Relaxed surfaces of Ni7Ge3 (C2/m)

Miller indices refer to the conventional cell with roughly a = 12.9 Å, b = 3.7 Å, c = 5.1 Å, beta = 103.4°. A slab's termination, or an adsorbate's site, needn't be the most stable one. Unless it was free, the lattice is the bulk crystal's, which may come from another functional.

A (100) slab (6 Ge and 14 Ni atoms), relaxed in RPBE:
20
Lattice="3.7516 0 0 0 5.1307 0 0 0 25.4085" pbc="T T F"
Ge 0 1.936 7.12
Ni 0 4.524 7.203
Ni 1.876 3.183 8.177
Ni 1.876 0.659 8.294
Ni 0 1.981 9.566
Ge 0 4.61 9.587
Ni 1.876 3.401 10.677
Ni 1.876 0.846 10.961
Ge 0 2.177 11.971
Ni 0 4.608 12.129
Ni 1.876 2.956 13.279
Ge 1.876 0.256 13.437
Ni 0 1.587 14.447
Ni 0 4.163 14.732
Ni 1.876 0.453 15.842
Ge 1.876 2.954 15.822
Ni 0 1.775 17.114
Ni 0 4.38 17.231
Ni 1.876 3.04 18.206
Ge 1.876 0.497 18.289

A (100) slab with CO added as an adsorbate (1 C, 12 Ge, 28 Ni and 1 O atoms), relaxed in RPBE with the first 28 atoms held:
42
Lattice="3.7516 5.1307 0 -3.7516 5.1307 0 0 0 25.4085" pbc="T T F"
Ge 0 1.936 5.87
Ge 0 7.066 5.87
Ni 0 4.524 5.953
Ni 0 9.655 5.953
Ni -1.876 3.183 6.927
Ni 1.876 3.183 6.927
Ni -1.876 5.789 7.044
Ni 1.876 5.789 7.044
Ni 0 1.981 8.316
Ge 0 4.61 8.337
Ni 0 7.111 8.316
Ge 0 9.741 8.337
Ni -1.876 3.401 9.427
Ni 1.876 3.401 9.427
Ni -1.876 5.977 9.711
Ni 1.876 5.977 9.711
Ge 0 2.177 10.721
Ge 0 7.308 10.721
Ni 0 4.608 10.879
Ni 0 9.739 10.879
Ni -1.876 2.956 12.029
Ni 1.876 2.956 12.029
Ge -1.876 5.387 12.187
Ge 1.876 5.387 12.187
Ni 0 1.587 13.197
Ni 0 6.718 13.197
Ni 0 4.163 13.482
Ni 0 9.294 13.482
Ge -1.902 2.944 14.544
Ge 1.902 2.944 14.544
Ni -1.878 5.58 14.606
Ni 1.877 5.579 14.606
Ni -0.002 1.755 15.937
Ni 0 6.873 15.88
Ni -0.002 4.347 16.048
Ni 0 9.478 15.979
Ni -1.902 3.007 16.971
Ni 1.898 3.008 16.969
Ge -1.885 5.597 17.021
Ge 1.882 5.596 17.021
C -0.001 3.027 17.581
O -0.001 2.988 18.795

A (100) slab with CO added as an adsorbate (1 C, 12 Ge, 28 Ni and 1 O atoms), relaxed in RPBE with the first 28 atoms held:
42
Lattice="3.7516 5.1307 0 -3.7516 5.1307 0 0 0 25.4085" pbc="T T F"
Ge 0 1.936 5.87
Ge 0 7.066 5.87
Ni 0 4.524 5.953
Ni 0 9.655 5.953
Ni -1.876 3.183 6.927
Ni 1.876 3.183 6.927
Ni -1.876 5.789 7.044
Ni 1.876 5.789 7.044
Ni 0 1.981 8.316
Ge 0 4.61 8.337
Ni 0 7.111 8.316
Ge 0 9.741 8.337
Ni -1.876 3.401 9.427
Ni 1.876 3.401 9.427
Ni -1.876 5.977 9.711
Ni 1.876 5.977 9.711
Ge 0 2.177 10.721
Ge 0 7.308 10.721
Ni 0 4.608 10.879
Ni 0 9.739 10.879
Ni -1.876 2.956 12.029
Ni 1.876 2.956 12.029
Ge -1.876 5.387 12.187
Ge 1.876 5.387 12.187
Ni 0 1.587 13.197
Ni 0 6.718 13.197
Ni 0 4.163 13.482
Ni 0 9.294 13.482
Ge -1.877 2.964 14.555
Ni -1.877 5.599 14.588
Ni 1.875 5.601 14.583
Ge 1.878 3.003 14.675
Ni 0.016 1.789 15.84
Ni -0.02 6.918 15.85
Ni 0.033 4.389 15.975
Ni -0.034 9.52 15.98
Ni -1.878 3.059 16.942
Ge -1.873 5.58 17.011
Ge 1.879 5.689 17.008
Ni 1.871 2.992 17.226
C 1.765 3.02 19.008
O 1.691 3.034 20.164
